Relaxed structures from a DFT study of H2 adsorbed on Si-terminated ZrSi2(021) (axes c < a < b)

They can include metastable forms and reference structures, such as a clean host or a free molecule. Learned potentials proposed many of the starting structures, and made any amorphous part.

A slab (H2Si36Zr18), relaxed in rev-vdW-DF2 with the first 30 atoms held:
56
Lattice="9.9472 0 0 -3.7619 9.2084 0 0 0 25" pbc="T T F"
Si 2.498 0.55 6
Si 4.559 3.619 6
Si 6.621 6.689 6
Si 7.399 1.712 6.352
Si -0.487 4.781 6.352
Si 1.575 7.851 6.352
Zr 9.669 0.187 7.045
Zr 1.783 3.256 7.045
Zr 3.845 6.326 7.045
Zr 4.782 1.242 7.301
Zr 6.844 4.311 7.301
Zr -1.041 7.381 7.301
Si -0.833 2.787 7.994
Si 1.229 5.856 7.994
Si 3.291 8.926 7.994
Si 2.007 0.879 8.345
Si 4.068 3.949 8.345
Si 6.13 7.018 8.345
Si 5.917 2.707 9.291
Si -1.969 5.777 9.291
Si 0.093 8.846 9.291
Si 8.756 0.8 9.642
Si 0.871 3.869 9.642
Si 2.932 6.939 9.642
Zr 3.141 2.345 10.335
Zr 5.202 5.414 10.335
Zr -2.683 8.484 10.335
Zr 6.14 0.33 10.591
Zr 8.202 3.4 10.591
Zr 0.316 6.469 10.591
Si 0.509 1.885 11.284
Si 2.579 4.956 11.276
Si 4.635 8.016 11.276
Si 5.406 3.058 11.662
Si -2.486 6.117 11.662
Si -0.425 9.194 11.656
Si 7.24 1.828 12.598
Si -0.654 4.884 12.598
Si 1.401 7.968 12.586
Si 2.256 2.952 12.992
Si 4.329 6.001 13.02
Si -3.58 9.072 12.993
Zr 4.555 1.393 13.63
Zr -1.267 7.534 13.631
Zr 6.633 4.453 13.655
Zr -0.39 2.488 13.949
Zr 1.671 5.568 13.861
Zr 3.724 8.625 13.861
Si 1.873 0.97 14.436
Si 3.865 4.068 14.537
Si 5.942 7.161 14.538
Si 6.984 1.948 14.93
Si -0.862 5.074 14.931
Si 1.201 8.102 14.923
H 0.195 2.086 15.999
H -0.469 2.523 16.117

A slab (H2Si36Zr18), relaxed in rev-vdW-DF2 with the first 30 atoms held:
56
Lattice="9.9472 0 0 -3.7619 9.2084 0 0 0 25" pbc="T T F"
Si 2.498 0.55 6
Si 4.559 3.619 6
Si 6.621 6.689 6
Si 7.399 1.712 6.352
Si -0.487 4.781 6.352
Si 1.575 7.851 6.352
Zr 9.669 0.187 7.045
Zr 1.783 3.256 7.045
Zr 3.845 6.326 7.045
Zr 4.782 1.242 7.301
Zr 6.844 4.311 7.301
Zr -1.041 7.381 7.301
Si -0.833 2.787 7.994
Si 1.229 5.856 7.994
Si 3.291 8.926 7.994
Si 2.007 0.879 8.345
Si 4.068 3.949 8.345
Si 6.13 7.018 8.345
Si 5.917 2.707 9.291
Si -1.969 5.777 9.291
Si 0.093 8.846 9.291
Si 8.756 0.8 9.642
Si 0.871 3.869 9.642
Si 2.932 6.939 9.642
Zr 3.141 2.345 10.335
Zr 5.202 5.414 10.335
Zr -2.683 8.484 10.335
Zr 6.14 0.33 10.591
Zr 8.202 3.4 10.591
Zr 0.316 6.469 10.591
Si 0.515 1.881 11.28
Si 2.577 4.951 11.28
Si 4.638 8.02 11.28
Si 5.393 3.059 11.665
Si -2.492 6.128 11.665
Si -0.43 9.198 11.665
Si 7.222 1.831 12.594
Si -0.663 4.9 12.594
Si 1.399 7.969 12.594
Si 2.259 2.937 13.003
Si 4.321 6.007 13.002
Si -3.565 9.076 13.002
Zr 4.559 1.392 13.642
Zr 6.621 4.462 13.641
Zr -1.265 7.531 13.642
Zr -0.394 2.492 13.871
Zr 1.668 5.562 13.871
Zr 3.729 8.631 13.87
Si 1.814 1.008 14.529
Si 3.877 4.079 14.528
Si 5.939 7.147 14.527
Si 7.026 1.963 14.932
Si -0.86 5.032 14.932
Si 1.202 8.101 14.933
H 4.538 8.339 17.669
H 4.203 8.601 18.289

A slab (H2Si36Zr18), relaxed in rev-vdW-DF2 with the first 30 atoms held:
56
Lattice="9.9472 0 0 -3.7619 9.2084 0 0 0 25" pbc="T T F"
Si 2.498 0.55 6
Si 4.559 3.619 6
Si 6.621 6.689 6
Si 7.399 1.712 6.352
Si -0.487 4.781 6.352
Si 1.575 7.851 6.352
Zr 9.669 0.187 7.045
Zr 1.783 3.256 7.045
Zr 3.845 6.326 7.045
Zr 4.782 1.242 7.301
Zr 6.844 4.311 7.301
Zr -1.041 7.381 7.301
Si -0.833 2.787 7.994
Si 1.229 5.856 7.994
Si 3.291 8.926 7.994
Si 2.007 0.879 8.345
Si 4.068 3.949 8.345
Si 6.13 7.018 8.345
Si 5.917 2.707 9.291
Si -1.969 5.777 9.291
Si 0.093 8.846 9.291
Si 8.756 0.8 9.642
Si 0.871 3.869 9.642
Si 2.932 6.939 9.642
Zr 3.141 2.345 10.335
Zr 5.202 5.414 10.335
Zr -2.683 8.484 10.335
Zr 6.14 0.33 10.591
Zr 8.202 3.4 10.591
Zr 0.316 6.469 10.591
Si 0.513 1.875 11.276
Si 2.576 4.951 11.273
Si 4.644 8.024 11.276
Si 5.393 3.059 11.664
Si -2.491 6.144 11.683
Si -0.444 9.191 11.683
Si 7.222 1.831 12.589
Si -0.67 4.914 12.602
Si 1.384 7.971 12.601
Si 2.254 2.954 12.965
Si 4.304 6.005 12.965
Si -3.559 9.072 13.031
Zr 4.554 1.396 13.646
Zr 6.615 4.465 13.646
Zr -1.262 7.53 13.76
Zr -0.394 2.49 13.857
Zr 1.669 5.561 13.858
Zr 3.732 8.632 13.857
Si 1.838 1.091 14.526
Si 3.88 4.075 14.503
Si 5.871 7.094 14.525
Si 7.029 1.96 14.925
Si -0.856 4.993 14.94
Si 1.241 8.113 14.938
H -1.847 7.942 15.803
H -1.197 7.48 15.915

A slab (H2Si36Zr18), relaxed in rev-vdW-DF2 with the first 30 atoms held:
56
Lattice="9.9472 0 0 -3.7619 9.2084 0 0 0 25" pbc="T T F"
Si 2.498 0.55 6
Si 4.559 3.619 6
Si 6.621 6.689 6
Si 7.399 1.712 6.352
Si -0.487 4.781 6.352
Si 1.575 7.851 6.352
Zr 9.669 0.187 7.045
Zr 1.783 3.256 7.045
Zr 3.845 6.326 7.045
Zr 4.782 1.242 7.301
Zr 6.844 4.311 7.301
Zr -1.041 7.381 7.301
Si -0.833 2.787 7.994
Si 1.229 5.856 7.994
Si 3.291 8.926 7.994
Si 2.007 0.879 8.345
Si 4.068 3.949 8.345
Si 6.13 7.018 8.345
Si 5.917 2.707 9.291
Si -1.969 5.777 9.291
Si 0.093 8.846 9.291
Si 8.756 0.8 9.642
Si 0.871 3.869 9.642
Si 2.932 6.939 9.642
Zr 3.141 2.345 10.335
Zr 5.202 5.414 10.335
Zr -2.683 8.484 10.335
Zr 6.14 0.33 10.591
Zr 8.202 3.4 10.591
Zr 0.316 6.469 10.591
Si 0.514 1.882 11.28
Si 2.576 4.951 11.28
Si 4.638 8.02 11.28
Si 5.393 3.059 11.665
Si -2.492 6.128 11.665
Si -0.43 9.197 11.665
Si 7.222 1.83 12.594
Si -0.663 4.9 12.594
Si 1.399 7.969 12.594
Si 2.259 2.937 13.002
Si 4.321 6.006 13.003
Si -3.564 9.076 13.002
Zr 4.559 1.392 13.641
Zr 6.621 4.461 13.642
Zr -1.265 7.531 13.641
Zr -0.395 2.492 13.87
Zr 1.667 5.561 13.871
Zr 3.729 8.631 13.871
Si 1.815 1.008 14.527
Si 3.876 4.077 14.528
Si 5.938 7.148 14.528
Si 7.025 1.962 14.932
Si -0.86 5.033 14.932
Si 1.202 8.101 14.932
H 0.246 2.203 17.713
H -0.178 2.477 18.27

A slab (H2Si36Zr18), relaxed in rev-vdW-DF2 with the first 30 atoms held:
56
Lattice="9.9472 0 0 -3.7619 9.2084 0 0 0 25" pbc="T T F"
Si 2.498 0.55 6
Si 4.559 3.619 6
Si 6.621 6.689 6
Si 7.399 1.712 6.352
Si -0.487 4.781 6.352
Si 1.575 7.851 6.352
Zr 9.669 0.187 7.045
Zr 1.783 3.256 7.045
Zr 3.845 6.326 7.045
Zr 4.782 1.242 7.301
Zr 6.844 4.311 7.301
Zr -1.041 7.381 7.301
Si -0.833 2.787 7.994
Si 1.229 5.856 7.994
Si 3.291 8.926 7.994
Si 2.007 0.879 8.345
Si 4.068 3.949 8.345
Si 6.13 7.018 8.345
Si 5.917 2.707 9.291
Si -1.969 5.777 9.291
Si 0.093 8.846 9.291
Si 8.756 0.8 9.642
Si 0.871 3.869 9.642
Si 2.932 6.939 9.642
Zr 3.141 2.345 10.335
Zr 5.202 5.414 10.335
Zr -2.683 8.484 10.335
Zr 6.14 0.33 10.591
Zr 8.202 3.4 10.591
Zr 0.316 6.469 10.591
Si 0.513 1.875 11.276
Si 2.576 4.951 11.273
Si 4.644 8.024 11.276
Si 5.393 3.059 11.664
Si -2.491 6.144 11.683
Si -0.444 9.191 11.683
Si 7.221 1.831 12.589
Si -0.671 4.914 12.602
Si 1.383 7.97 12.6
Si 2.254 2.953 12.966
Si 4.302 6.004 12.964
Si -3.559 9.071 13.032
Zr 4.554 1.396 13.645
Zr 6.614 4.465 13.645
Zr -1.263 7.53 13.76
Zr -0.394 2.489 13.858
Zr 1.668 5.561 13.858
Zr 3.732 8.632 13.856
Si 1.837 1.088 14.528
Si 3.88 4.075 14.503
Si 5.869 7.092 14.525
Si 7.029 1.96 14.925
Si -0.857 4.993 14.94
Si 1.241 8.113 14.938
H -1.838 7.948 15.802
H -1.221 7.443 15.913
